Relaxed point defects in Y3CuSnS7 (P63)

Each is one defect in a periodic cell, named by the atoms that it adds and removes. Nearby atoms may have rearranged, and its site needn't be the most stable one. Unless it was free, the lattice is the bulk crystal's, which may come from another functional.

S in place of one Y atom (Cu4S29Sn4Y11, charge -2, atomic moments summing to 0.8 μB), loosely relaxed in r2SCAN:
48
Lattice="9.7365 0 0 4.8682 8.432 0 0 0 12.5169" pbc="T T T"
Cu 9.787 0.149 0.344
S 2.133 0.898 0.384
S 4.903 6.302 0.481
S 7.62 0.664 0.793
S 9.797 7.432 1.468
S 11.65 4.322 1.635
S 7.661 4.498 1.719
S 4.918 2.755 1.896
Sn 9.716 5.316 2.604
Y 2.543 1.704 2.926
Y 5.061 5.414 3.057
Y 7.167 1.614 3.344
S 12.737 7.363 3.579
S 6.815 7.45 3.583
S 9.744 2.253 3.766
Cu 0.02 0.035 3.917
S 4.759 0.764 4.58
S 3.099 4.033 4.627
S 6.688 3.903 4.808
S 9.766 5.615 5.008
Sn 4.779 2.839 5.805
Y 12.053 6.836 6.118
Y 7.621 7.052 6.146
Y 9.709 3.075 6.418
S 7.795 1.084 6.592
S 2.003 1.177 6.73
S 4.958 6.318 6.678
Cu 9.785 0.088 6.807
S 9.867 7.817 7.722
S 11.642 4.648 7.792
S 7.898 4.76 7.78
S 4.874 2.852 8.183
Sn 9.793 5.732 8.909
Y 7.139 1.56 9.32
S 9.754 2.288 9.269
Y 4.894 5.495 9.285
Y 2.627 1.63 9.385
S 6.779 7.442 9.84
Cu 9.727 0.132 9.897
S 12.713 7.355 9.888
S 4.95 0.807 10.886
S 3.058 3.999 10.919
S 6.647 4.054 10.869
S 9.717 5.509 11.238
S 8.574 1.813 11.867
Sn 4.884 2.911 12.022
Y 11.937 6.455 12.437
Y 7.561 6.72 12.448

S in place of one Y atom (Cu4S29Sn4Y11, charge -4, atomic moments summing to 0.7 μB), loosely relaxed in r2SCAN:
48
Lattice="9.7365 0 0 4.8682 8.432 0 0 0 12.5169" pbc="T T T"
S 7.02 0.776 0.299
S 2.467 0.958 0.532
S 4.949 6.367 0.458
S 8.842 1.724 0.577
Cu 0.468 0.077 0.909
S 9.833 7.348 1.447
S 11.605 4.238 1.574
S 7.59 4.624 1.686
S 4.909 2.957 2.126
Sn 9.713 5.243 2.589
Y 7.303 1.775 2.831
Y 2.618 1.807 3.034
Y 5.118 5.489 3.066
S 12.755 7.437 3.474
S 6.841 7.522 3.616
Cu 9.766 0.115 3.784
S 9.782 2.342 3.86
S 4.764 0.738 4.582
S 3.172 4.165 4.686
S 6.842 3.871 4.793
S 9.762 5.635 4.987
Sn 4.896 2.844 5.698
Y 12.106 6.765 6.02
Y 7.655 7.146 6.146
Y 9.508 3.078 6.46
S 7.752 1.004 6.62
S 1.934 1.239 6.68
S 4.989 6.321 6.695
Cu 9.771 0.086 6.89
S 9.966 7.754 7.631
S 11.549 4.552 7.746
S 7.847 4.869 7.793
S 4.832 2.865 8.071
Sn 9.8 5.728 8.924
Y 6.92 1.383 9.239
Y 2.461 1.835 9.29
Y 5.019 5.4 9.34
S 9.537 2.246 9.366
Cu 9.67 0.087 9.762
S 6.741 7.47 9.807
S 12.707 7.284 9.882
S 4.626 0.669 10.518
S 6.658 3.764 10.793
S 3.1 4.039 10.857
S 9.715 5.458 11.245
Sn 4.827 2.612 12.061
Y 11.993 6.398 12.425
Y 7.623 6.827 12.386

S in place of one Cu atom (Cu3S29Sn4Y12, charge +3), loosely relaxed in r2SCAN:
48
Lattice="9.7365 0 0 4.8682 8.432 0 0 0 12.5169" pbc="T T T"
S 7.99 0.834 0.491
S 1.591 1.101 0.496
S 5.031 6.501 0.475
S 4.872 8.425 1.301
S 11.412 4.35 1.431
S 9.976 7.722 1.427
S 7.779 4.78 1.45
S 4.853 2.794 1.903
Sn 9.729 5.628 2.606
Y 6.939 1.291 3.216
Y 2.509 1.78 3.24
Y 5.179 5.356 3.212
S 9.568 2.191 3.534
S 12.753 7.166 3.509
S 6.866 7.464 3.521
Cu 4.853 8.407 3.845
S 4.674 0.679 4.661
S 6.803 3.685 4.688
S 3.147 4.042 4.66
S 9.746 5.62 4.979
Sn 4.861 2.793 5.798
Y 12.103 6.661 6.137
Y 9.444 3.045 6.158
Y 7.654 7.14 6.154
S 7.76 0.957 6.581
S 1.845 1.242 6.579
S 5.031 6.241 6.573
Cu 0.015 0.008 6.779
S 11.49 4.387 7.727
S 9.943 7.767 7.722
S 7.789 4.728 7.752
S 4.857 2.799 8.166
Sn 9.747 5.635 8.76
Y 6.961 1.252 9.182
Y 2.467 1.778 9.181
Y 5.173 5.408 9.178
S 9.571 2.18 9.757
S 12.771 7.191 9.795
S 6.843 7.472 9.755
Cu 4.861 8.418 9.907
S 4.626 0.688 10.929
S 6.815 3.645 10.939
S 3.159 4.064 10.935
S 9.741 5.624 11.141
Sn 4.863 2.796 12.038
Y 9.384 3.208 12.292
Y 11.991 6.522 12.311
Y 7.821 7.127 12.289

S in place of one Cu atom (Cu3S29Sn4Y12, charge +2, atomic moments summing to 0.7 μB), loosely relaxed in r2SCAN:
48
Lattice="9.7365 0 0 4.8682 8.432 0 0 0 12.5169" pbc="T T T"
S 7.815 0.933 0.466
S 1.775 1.202 0.481
S 5.033 6.303 0.451
S 4.88 8.422 0.991
S 9.963 7.726 1.447
S 11.416 4.374 1.45
S 7.792 4.781 1.47
S 4.848 2.792 1.904
Sn 9.731 5.638 2.628
Y 6.952 1.286 3.175
Y 2.5 1.756 3.207
Y 5.166 5.369 3.174
S 9.572 2.19 3.538
S 12.748 7.17 3.53
S 6.863 7.453 3.542
Cu 4.855 8.406 3.682
S 4.679 0.677 4.66
S 6.8 3.688 4.678
S 3.143 4.035 4.655
S 9.745 5.621 5.001
Sn 4.863 2.793 5.787
Y 12.107 6.666 6.145
Y 9.446 3.034 6.153
Y 7.642 7.141 6.161
S 7.761 0.962 6.621
S 1.845 1.237 6.617
S 5.024 6.239 6.614
Cu 0.012 0.007 6.789
S 11.481 4.385 7.739
S 9.94 7.761 7.736
S 7.794 4.727 7.764
S 4.858 2.799 8.162
Sn 9.746 5.634 8.791
Y 6.963 1.26 9.225
Y 2.474 1.777 9.222
Y 5.168 5.404 9.22
S 9.573 2.179 9.788
S 12.772 7.192 9.813
S 6.843 7.471 9.776
Cu 4.862 8.418 9.927
S 4.646 0.686 10.913
S 6.804 3.669 10.93
S 3.15 4.047 10.919
S 9.747 5.623 11.176
Sn 4.861 2.793 12.038
Y 9.388 3.175 12.336
Y 12.015 6.554 12.346
Y 7.791 7.136 12.32

S in place of one Sn atom (Cu4S29Sn3Y12, charge +2), loosely relaxed in r2SCAN:
48
Lattice="9.7365 0 0 4.8682 8.432 0 0 0 12.5169" pbc="T T T"
S 7.733 0.915 0.499
S 1.825 1.303 0.504
S 5.087 6.251 0.493
Cu 0.021 0.027 0.729
S 11.225 4.487 1.596
S 7.991 4.867 1.627
S 9.916 7.502 1.608
S 4.867 2.8 1.918
S 9.721 5.632 2.432
Y 7.019 1.326 3.163
Y 2.506 1.701 3.167
Y 5.119 5.416 3.168
S 9.6 2.173 3.538
S 12.755 7.195 3.521
S 6.84 7.474 3.534
Cu 14.585 8.406 3.723
S 3.13 4.021 4.647
S 4.709 0.672 4.655
S 6.797 3.714 4.688
S 9.735 5.617 4.655
Sn 4.861 2.792 5.787
Y 9.431 3.031 6.128
Y 12.114 6.67 6.107
Y 7.64 7.164 6.121
S 7.769 0.969 6.641
S 1.852 1.241 6.644
S 5.016 6.246 6.619
Cu 0.017 0.009 6.836
S 11.428 4.428 7.679
S 7.829 4.763 7.722
S 9.929 7.721 7.69
S 4.858 2.804 8.172
Sn 9.742 5.645 8.884
Y 6.965 1.272 9.262
Y 2.488 1.759 9.265
Y 5.167 5.399 9.253
S 9.579 2.178 9.759
S 12.774 7.195 9.787
S 6.842 7.476 9.761
Cu 4.861 8.419 10.011
S 3.136 4.053 10.945
S 4.673 0.668 10.955
S 6.818 3.701 10.972
S 9.751 5.63 11.275
Sn 4.864 2.802 12.05
Y 9.385 2.975 12.337
Y 7.611 7.23 12.338
Y 12.195 6.653 12.357

S in place of one Sn atom (Cu4S29Sn3Y12, charge +1, atomic moments summing to 0.7 μB), relaxed in r2SCAN:
48
Lattice="9.7365 0 0 4.8682 8.432 0 0 0 12.5169" pbc="T T T"
S 7.743 0.944 0.481
S 1.836 1.267 0.515
S 5.052 6.245 0.466
Cu 0.012 0.015 0.725
S 11.245 4.513 1.461
S 7.995 4.858 1.469
S 9.908 7.517 1.458
S 4.858 2.793 1.913
S 9.72 5.642 2.308
Y 7.039 1.336 3.141
Y 5.091 5.419 3.133
Y 2.511 1.661 3.174
S 12.735 7.202 3.547
S 9.616 2.181 3.559
S 6.839 7.433 3.573
Cu 14.585 8.403 3.733
S 4.744 0.666 4.641
S 3.126 4.006 4.626
S 6.801 3.741 4.653
S 9.745 5.623 5.167
Sn 4.876 2.798 5.753
Y 9.473 3.063 6.174
Y 12.069 6.695 6.161
Y 7.643 7.097 6.187
S 7.772 0.986 6.647
S 1.866 1.231 6.63
S 5.001 6.243 6.645
Cu 0.019 0.016 6.823
S 11.481 4.411 7.779
S 7.803 4.719 7.82
S 9.92 7.765 7.787
S 4.863 2.809 8.14
Sn 9.746 5.641 8.887
Y 2.498 1.774 9.233
Y 6.957 1.286 9.252
Y 5.151 5.392 9.255
S 9.586 2.177 9.748
S 6.833 7.476 9.733
S 12.771 7.209 9.776
Cu 14.597 8.424 9.999
S 4.659 0.685 10.917
S 3.129 4.04 10.921
S 6.798 3.69 10.952
S 9.747 5.629 11.252
Sn 4.851 2.798 12.044
Y 9.426 2.981 12.323
Y 12.167 6.678 12.337
Y 7.602 7.209 12.303

Y in place of one S atom (Cu4S27Sn4Y13, charge +1), relaxed in r2SCAN:
48
Lattice="9.7365 0 0 4.8682 8.432 0 0 0 12.5169" pbc="T T T"
Y 12.133 6.676 0.273
S 8.075 1.505 0.623
Y 6.793 3.916 0.633
S 5.309 6.259 0.635
S 2.124 1.186 0.715
Cu 0.1 0.074 0.797
S 9.919 7.735 1.425
S 11.478 4.452 1.615
S 5.082 3.077 2.436
Sn 9.28 5.465 2.364
Y 7.115 1.47 3.422
Y 2.62 1.773 3.361
S 12.77 7.317 3.378
Cu 0.051 0.062 3.607
Y 5.046 5.527 3.568
S 6.895 7.475 3.625
S 9.703 2.267 3.669
S 4.798 0.681 4.737
S 3.062 4.063 4.83
S 9.745 5.665 4.808
S 6.95 3.879 4.907
Sn 4.935 2.853 5.77
Y 11.985 6.707 5.999
Y 9.542 3.14 6.236
Y 7.695 7.034 6.194
S 7.783 0.998 6.541
S 1.883 1.204 6.455
S 4.95 6.256 6.549
Cu 0.022 0.025 6.652
S 9.996 7.706 7.714
S 11.579 4.53 7.768
S 7.899 4.738 7.797
S 4.849 2.804 8.111
Sn 9.79 5.633 8.939
Y 2.473 1.657 8.997
Y 6.934 1.273 9.177
Y 4.821 5.38 9.226
S 9.582 2.174 9.594
S 6.692 7.385 9.603
Cu 9.687 0.022 10.092
S 12.689 7.259 10.16
S 4.545 0.522 10.502
S 6.52 3.701 10.592
S 2.873 3.794 10.797
S 9.686 5.553 11.364
Sn 4.495 2.389 12.062
Y 10.313 3.002 12.112
Y 7.833 7.411 12.092

Y in place of one S atom (Cu4S27Sn4Y13, charge +3), loosely relaxed in r2SCAN:
48
Lattice="9.7365 0 0 4.8682 8.432 0 0 0 12.5169" pbc="T T T"
Y 12.158 6.663 0.145
S 8.121 1.513 0.565
S 5.357 6.268 0.61
Cu 0.126 0.072 0.824
S 2.137 1.199 0.769
Y 7.102 4.046 0.753
S 10.045 7.803 1.424
S 11.573 4.502 1.614
S 5.001 2.916 1.882
Sn 9.445 5.56 2.427
Y 6.983 1.263 3.218
Y 4.912 5.501 3.38
Y 2.45 1.661 3.464
S 12.702 7.248 3.471
S 9.562 2.215 3.609
S 6.796 7.4 3.624
Cu 9.699 0.01 3.681
S 6.784 3.769 4.552
S 4.734 0.661 4.695
S 3.054 4.001 4.758
S 9.706 5.647 4.886
Sn 4.902 2.812 5.749
Y 11.938 6.699 6.092
Y 9.437 3.098 6.172
Y 7.612 7.028 6.188
S 1.81 1.197 6.426
S 4.908 6.231 6.524
S 7.716 0.985 6.582
Cu 9.694 0.004 6.656
S 11.454 4.461 7.78
S 7.746 4.676 7.817
S 9.878 7.706 7.815
S 4.861 2.808 8.11
Sn 9.663 5.58 8.942
Y 2.46 1.675 8.953
Y 4.967 5.451 9.144
Y 6.985 1.261 9.189
S 9.59 2.171 9.658
S 6.766 7.431 9.658
S 12.736 7.228 10.048
Cu 9.725 0.012 10.127
S 4.616 0.633 10.686
S 6.407 3.652 10.821
S 2.885 3.893 10.821
S 9.591 5.504 11.388
Sn 4.461 2.576 12.031
Y 10.361 2.991 12.159
Y 7.864 7.457 12.179

Y in place of one S atom (Cu4S27Sn4Y13, charge +5), loosely relaxed in r2SCAN:
48
Lattice="9.7365 0 0 4.8682 8.432 0 0 0 12.5169" pbc="T T T"
S 1.949 1.274 0.056
S 5.028 6.353 0.415
S 10.164 7.88 1.112
Cu 0.434 0.009 1.281
S 8.396 1.521 1.441
S 11.043 4.143 1.633
S 4.937 2.943 1.818
S 7.791 5.548 1.923
Y 2.588 1.824 2.655
Sn 10.254 6.191 2.812
Y 6.409 0.997 3.068
Y 8.731 3.52 3.124
Y 5.162 5.521 3.055
S 6.053 8.124 3.492
S 12.531 7.038 3.568
S 4.295 0.398 4.541
S 2.966 3.87 4.549
Cu 9.147 0.309 4.594
S 6.548 3.419 4.586
S 9.63 5.318 5.059
Sn 4.525 2.523 5.737
Y 12.152 6.428 6.235
Y 7.676 7.026 6.305
S 7.915 0.854 6.351
S 5.086 6.071 6.511
Y 9.762 2.855 6.788
S 1.987 1.079 6.854
Cu 4.972 8.245 6.98
S 10.058 7.678 7.68
S 7.898 4.636 7.786
S 11.667 4.374 7.951
S 4.891 2.672 8.071
Sn 9.814 5.623 8.888
Y 6.967 1.168 9.086
Y 5.252 5.251 9.173
Y 2.644 1.633 9.431
S 9.622 2.058 9.487
S 6.936 7.333 9.61
S 12.847 7.141 9.684
Cu 4.962 8.304 9.754
S 6.951 3.516 10.849
S 4.878 0.587 10.862
S 3.277 3.997 10.885
S 9.78 5.559 11.261
Sn 4.996 2.724 11.976
Y 9.527 2.948 12.026
Y 12.258 6.397 12.15
Y 7.673 7.173 12.202

Y in place of one S atom (Cu4S27Sn4Y13, charge +2, atomic moments summing to 0.7 μB), loosely relaxed in r2SCAN:
48
Lattice="9.7365 0 0 4.8682 8.432 0 0 0 12.5169" pbc="T T T"
Y 12.138 6.713 0.275
S 8.116 1.53 0.618
S 5.351 6.276 0.617
Y 6.995 4.01 0.656
Cu 0.125 0.081 0.817
S 2.144 1.2 0.75
S 9.952 7.791 1.432
S 11.539 4.484 1.611
S 5.106 3.018 2.19
Sn 9.377 5.523 2.401
Y 7.095 1.402 3.369
Y 2.573 1.716 3.414
S 12.76 7.298 3.389
Y 5.011 5.52 3.461
Cu 0.036 0.046 3.63
S 6.871 7.443 3.639
S 9.671 2.254 3.653
S 4.795 0.683 4.728
S 6.88 3.851 4.774
S 3.076 4.041 4.788
S 9.734 5.657 4.855
Sn 4.925 2.842 5.775
Y 11.964 6.718 6.023
Y 9.519 3.116 6.217
Y 7.651 7.019 6.209
S 1.865 1.198 6.442
S 4.928 6.248 6.528
S 7.76 0.996 6.557
Cu 9.737 0.018 6.653
S 11.543 4.518 7.774
S 7.845 4.692 7.818
S 9.943 7.701 7.769
S 4.861 2.803 8.12
Y 2.481 1.645 8.981
Sn 9.74 5.602 8.953
Y 6.959 1.259 9.186
Y 4.851 5.42 9.181
S 9.591 2.173 9.612
S 6.723 7.392 9.608
Cu 9.716 0.021 10.113
S 12.716 7.253 10.154
S 4.59 0.567 10.587
S 6.423 3.668 10.701
S 2.871 3.826 10.788
S 9.613 5.515 11.394
Sn 4.463 2.481 12.078
Y 10.362 3 12.124
Y 7.847 7.449 12.113

Y in place of one S atom (Cu4S27Sn4Y13, charge +6, atomic moments summing to 0.8 μB), loosely relaxed in r2SCAN:
48
Lattice="9.7365 0 0 4.8682 8.432 0 0 0 12.5169" pbc="T T T"
S 5.086 6.361 0.501
S 10.18 7.88 1.092
Cu 0.275 0.062 1.18
S 8.344 1.566 1.416
S 10.972 4.176 1.648
S 4.96 2.969 1.819
S 7.75 5.659 2.015
Y 2.574 1.918 2.58
Sn 10.176 6.23 2.846
Y 6.355 0.975 3.093
Y 8.646 3.562 3.156
Y 5.146 5.474 3.214
S 5.887 8.254 3.32
S 12.517 7.037 3.569
S 4.157 0.317 4.444
S 2.965 3.872 4.542
Cu 9.075 0.305 4.563
S 6.49 3.311 4.63
S 9.621 5.288 5.094
Sn 4.388 2.395 5.768
Y 12.184 6.408 6.235
S 7.947 0.835 6.387
S 5.151 6.07 6.41
Y 7.761 6.994 6.483
S 2.046 1.094 6.842
Y 9.784 2.848 6.79
Cu 5.032 8.235 6.906
S 10.141 7.665 7.708
S 7.949 4.596 7.84
S 11.736 4.351 7.959
S 4.927 2.642 8.067
Sn 9.89 5.595 8.902
Y 7.003 1.151 9.101
Y 5.256 5.234 9.126
Y 2.668 1.671 9.451
S 9.65 2.047 9.475
S 6.982 7.319 9.544
S 12.892 7.131 9.729
Cu 5.01 8.29 9.707
S 6.973 3.538 10.841
S 4.888 0.59 10.873
S 3.328 4.023 10.911
S 9.819 5.576 11.268
Sn 5.039 2.727 11.976
Y 9.515 2.985 11.991
Y 12.282 6.38 12.192
Y 7.716 7.176 12.169
S 1.897 1.268 12.493

Y in place of one S atom (Cu4S27Sn4Y13, charge +4, atomic moments summing to 0.7 μB), loosely relaxed in r2SCAN:
48
Lattice="9.7365 0 0 4.8682 8.432 0 0 0 12.5169" pbc="T T T"
S 1.969 1.288 0.083
S 5.052 6.374 0.379
S 10.296 7.951 0.928
Cu 5.34 8.43 1.294
S 8.503 1.573 1.534
S 11.025 4.258 1.651
S 4.91 2.948 1.801
S 7.743 5.596 1.873
Y 2.55 1.882 2.675
Sn 10.1 6.412 2.859
Y 6.421 0.994 3
Y 5.168 5.555 3.031
Y 8.754 3.632 3.147
S 6.077 8.146 3.513
S 12.583 7.061 3.558
S 4.33 0.375 4.512
S 3.025 3.926 4.521
Cu 9.127 0.267 4.599
S 6.561 3.388 4.557
S 9.65 5.192 5.187
Sn 4.531 2.515 5.727
Y 12.147 6.382 6.179
Y 7.689 6.972 6.346
S 7.912 0.816 6.391
S 5.086 6.05 6.547
S 1.98 1.073 6.783
Y 9.699 2.839 6.801
Cu 4.98 8.223 6.982
S 10.076 7.639 7.668
S 11.675 4.335 7.948
S 7.867 4.615 7.873
S 4.914 2.682 8.061
Sn 9.835 5.592 8.889
Y 6.965 1.128 9.09
Y 5.236 5.247 9.219
Y 2.612 1.675 9.343
S 9.608 2.048 9.505
S 6.921 7.342 9.575
S 12.822 7.129 9.781
Cu 4.941 8.291 9.764
S 4.765 0.591 10.721
S 6.934 3.438 10.889
S 3.263 3.968 10.88
S 9.769 5.537 11.251
Sn 4.948 2.647 11.965
Y 9.564 2.946 12.052
Y 7.733 7.225 12.157
Y 12.244 6.289 12.26

Y in place of one Cu atom (Cu3S28Sn4Y13, charge +2), relaxed in r2SCAN:
48
Lattice="9.7365 0 0 4.8682 8.432 0 0 0 12.5169" pbc="T T T"
S 7.74 0.986 0.393
S 1.862 1.248 0.408
S 5.024 6.207 0.389
S 11.428 4.372 1.438
S 9.959 7.725 1.434
S 7.795 4.76 1.464
Y 4.871 8.43 1.712
S 4.852 2.795 1.818
Sn 9.737 5.63 2.586
Y 6.81 1.303 3.035
Y 5.232 5.241 3.036
Y 2.581 1.875 3.052
S 9.588 2.082 3.523
S 12.834 7.236 3.505
S 6.771 7.494 3.511
Cu 4.849 8.385 4.55
S 4.627 0.689 4.607
S 6.82 3.641 4.637
S 3.177 4.073 4.606
S 9.747 5.623 4.962
Sn 4.861 2.793 5.766
Y 9.45 3.035 6.146
Y 12.103 6.668 6.141
Y 7.648 7.148 6.141
S 7.774 0.953 6.624
S 1.846 1.24 6.627
S 5.028 6.265 6.609
Cu 0.023 0.018 7.059
S 11.468 4.394 7.7
S 7.8 4.739 7.715
S 9.936 7.758 7.696
S 4.858 2.805 8.127
Sn 9.74 5.639 8.788
Y 6.956 1.272 9.234
Y 2.487 1.775 9.236
Y 5.162 5.401 9.229
S 9.573 2.183 9.719
S 12.766 7.193 9.744
S 6.842 7.472 9.723
Cu 14.594 8.421 9.9
S 3.137 4.048 10.845
S 4.66 0.679 10.85
S 6.804 3.69 10.852
S 9.742 5.629 11.169
Sn 4.861 2.8 11.945
Y 9.398 3.113 12.281
Y 12.067 6.589 12.291
Y 7.719 7.154 12.284

Y in place of one Sn atom (Cu4S28Sn3Y13, charge -1), loosely relaxed in r2SCAN:
48
Lattice="9.7365 0 0 4.8682 8.432 0 0 0 12.5169" pbc="T T T"
S 7.777 0.988 0.385
S 1.851 1.209 0.395
S 4.988 6.249 0.38
Cu 0.008 0.01 0.582
S 11.507 4.376 1.383
S 7.753 4.71 1.424
S 9.925 7.807 1.373
S 4.863 2.81 1.87
Y 9.745 5.648 2.769
Y 6.948 1.279 2.969
Y 2.497 1.778 2.978
Y 5.178 5.379 2.966
S 9.598 2.2 3.564
S 12.731 7.202 3.585
S 6.855 7.44 3.563
Cu 4.858 8.414 3.749
S 4.675 0.689 4.588
S 6.801 3.69 4.615
S 3.155 4.037 4.583
S 9.745 5.618 5.329
Sn 4.865 2.797 5.722
Y 9.474 3.045 6.228
Y 12.084 6.691 6.236
Y 7.635 7.116 6.228
S 7.767 0.978 6.685
S 1.854 1.226 6.684
S 5.009 6.243 6.681
Cu 0.013 0.013 6.875
S 11.492 4.379 7.827
S 7.777 4.719 7.846
S 9.925 7.781 7.823
S 4.858 2.802 8.101
Sn 9.741 5.635 8.886
Y 6.964 1.291 9.293
Y 2.502 1.768 9.296
Y 5.161 5.393 9.295
S 9.591 2.185 9.796
S 12.754 7.203 9.804
S 6.84 7.462 9.795
Cu 14.593 8.418 9.984
S 4.672 0.719 10.829
S 3.174 4.028 10.831
S 6.784 3.679 10.864
S 9.741 5.625 11.253
Sn 4.866 2.798 12.005
Y 9.457 3.078 12.435
Y 12.063 6.67 12.435
Y 7.657 7.117 12.435

Cu in place of one S atom (Cu5S27Sn4Y12, charge +1), loosely relaxed in r2SCAN:
48
Lattice="9.7365 0 0 4.8682 8.432 0 0 0 12.5169" pbc="T T T"
Y 12.144 6.628 0.078
S 7.878 0.912 0.48
S 1.949 1.286 0.451
S 5.234 6.219 0.636
Cu 5.016 8.417 0.733
Cu 7.001 4.617 0.994
S 11.304 4.397 1.548
S 9.859 7.655 1.485
S 5.199 3.023 1.873
Sn 9.189 5.424 2.388
Y 6.99 1.28 3.084
Y 2.484 1.764 3.103
Y 5.045 5.492 3.331
S 9.576 2.194 3.529
S 12.717 7.21 3.512
S 6.824 7.494 3.61
Cu 9.695 0.004 3.713
S 4.695 0.692 4.607
S 6.792 3.707 4.668
S 3.095 3.989 4.677
S 9.649 5.606 4.835
Sn 4.868 2.774 5.779
Y 9.443 3.084 6.131
Y 11.999 6.655 6.075
Y 7.654 7.111 6.188
S 7.766 0.969 6.648
S 1.848 1.232 6.63
S 4.968 6.23 6.594
Cu 0.008 0.002 6.79
S 11.46 4.417 7.727
S 9.948 7.724 7.746
S 7.807 4.715 7.829
S 4.928 2.808 8.169
Sn 9.756 5.626 8.906
Y 2.53 1.795 9.201
Y 5.174 5.433 9.234
Y 7.071 1.248 9.27
S 6.888 7.498 9.693
S 9.636 2.182 9.782
S 12.817 7.204 9.929
Cu 4.916 8.421 10.052
S 4.736 0.729 10.835
S 3.202 4.076 10.883
S 6.896 3.823 11.194
S 9.813 5.625 11.292
Sn 4.849 2.796 12.026
Y 7.782 7.331 12.259
Y 9.583 2.964 12.374

Cu in place of one S atom (Cu5S27Sn4Y12, charge +3), loosely relaxed in r2SCAN:
48
Lattice="9.7365 0 0 4.8682 8.432 0 0 0 12.5169" pbc="T T T"
S 4.986 6.304 0.249
S 1.894 1.256 0.436
S 7.837 1.059 0.526
Cu 0.062 0.064 0.6
S 7.718 4.869 1.38
S 9.982 7.676 1.464
S 4.84 2.76 1.843
S 10.702 3.668 2.134
Cu 8.615 3.197 2.821
Y 5.278 5.32 2.809
Sn 9.523 5.767 2.81
Y 6.7 0.924 2.979
Y 2.634 1.665 3.075
S 12.843 7.115 3.528
S 6.884 7.438 3.583
S 7.094 3.513 4.45
S 3.391 4.004 4.533
S 4.679 0.584 4.719
Cu 4.955 7.523 4.697
S 9.76 5.621 5.171
Sn 5.054 2.758 5.696
Y 12.112 6.729 6.184
Y 7.685 7.216 6.269
S 1.838 1.367 6.516
Y 9.429 3.13 6.524
S 7.793 1.002 6.596
S 5.054 6.321 6.666
Cu 0.063 0.11 7.01
S 11.539 4.499 7.799
S 9.975 7.841 7.795
S 7.819 4.856 7.893
S 4.925 2.911 8.068
Sn 9.82 5.741 8.936
Y 6.936 1.334 9.191
Y 2.56 1.847 9.165
Y 5.191 5.457 9.343
S 9.6 2.271 9.567
S 12.803 7.282 9.716
S 6.869 7.57 9.671
Cu 9.758 0.091 9.88
S 4.734 0.678 10.867
S 6.822 3.688 10.89
S 3.131 4.039 10.896
S 9.809 5.679 11.32
Sn 4.865 2.787 11.975
Y 9.408 3.064 12.214
Y 12.161 6.886 12.234
Y 7.63 7.254 12.26

Cu in place of one S atom (Cu5S27Sn4Y12, charge -1), loosely relaxed in r2SCAN:
48
Lattice="9.7365 0 0 4.8682 8.432 0 0 0 12.5169" pbc="T T T"
S 7.847 1 0.271
S 1.931 1.146 0.408
S 5.01 6.21 0.457
Cu 4.921 8.407 0.523
S 8.13 4.729 1.424
S 10.118 7.608 1.391
S 11.682 4.494 1.58
S 4.871 2.753 1.838
Y 6.867 1.178 2.87
Y 2.546 1.672 3.005
Y 4.64 5.226 3.074
Sn 10.111 5.746 3.068
S 9.582 2.04 3.43
Cu 7.625 5.272 3.536
S 6.617 7.266 3.51
S 12.566 7.166 3.876
Cu 14.463 8.337 3.988
S 4.54 0.323 4.266
S 6.753 3.504 4.522
S 3.046 3.764 4.658
Sn 4.813 2.327 5.94
Y 9.473 3.069 5.958
Y 7.576 7.257 6.084
Y 12.2 6.959 6.568
S 1.909 1.306 6.76
S 5.034 6.349 6.758
S 7.825 1.172 6.869
Cu 9.797 0.13 6.998
S 11.38 4.539 7.523
S 7.85 4.788 7.5
S 9.788 7.865 7.669
S 4.892 2.948 8.539
Sn 9.673 5.693 8.772
Y 2.638 1.704 9.425
Y 5.109 5.423 9.398
Y 7.052 1.532 9.525
S 12.743 7.284 9.666
Cu 0.019 0.034 9.914
S 9.715 2.255 9.865
S 6.869 7.446 9.873
S 4.766 0.693 10.974
S 6.856 3.874 11.036
S 3.053 4.073 10.964
S 9.779 5.625 11.169
Sn 4.882 2.878 11.986
Y 12.13 6.63 12.31
Y 9.687 3.06 12.509
Y 7.736 7.022 12.485

Cu in place of one S atom (Cu5S27Sn4Y12, charge -3), loosely relaxed in r2SCAN:
48
Lattice="9.7365 0 0 4.8682 8.432 0 0 0 12.5169" pbc="T T T"
Y 9.624 2.928 0.098
S 7.911 0.884 0.408
S 1.878 1.223 0.485
S 5.411 6.081 0.563
Cu 4.986 8.256 0.675
S 10.087 7.838 1.504
S 11.757 4.606 1.643
S 4.752 2.706 1.759
Cu 7.098 5.457 2.102
Sn 9.584 5.589 2.418
Y 6.852 1.307 2.959
Y 4.377 5.228 3.043
Y 2.602 1.631 3.161
S 9.618 2.221 3.337
S 6.817 7.425 3.5
Cu 14.586 8.425 3.584
S 6.728 3.993 3.773
S 12.686 7.352 3.768
S 4.75 0.744 4.55
S 2.972 3.789 4.754
S 9.863 5.688 4.878
Sn 5.239 2.968 5.815
Y 9.783 3.146 5.995
Y 7.733 7.004 6.061
Y 11.992 6.745 6.335
S 1.88 1.099 6.636
S 7.85 1.137 6.67
S 4.936 6.207 6.687
Cu 4.863 8.414 6.834
S 7.775 4.554 7.33
S 9.841 7.753 7.647
S 11.488 4.384 7.72
S 4.829 2.786 8.417
Sn 9.54 5.516 8.95
Y 2.526 1.729 9.177
Y 7.016 1.396 9.252
Y 5.091 5.338 9.257
S 12.721 7.235 9.791
S 6.841 7.378 9.804
S 9.662 2.174 9.955
Cu 4.871 8.381 10.048
S 4.683 0.629 10.839
S 3.095 4.103 10.909
S 6.845 3.671 11
S 9.695 5.472 11.802
Sn 4.812 2.784 11.917
Y 12.011 6.656 12.396
Y 7.859 7.312 12.367
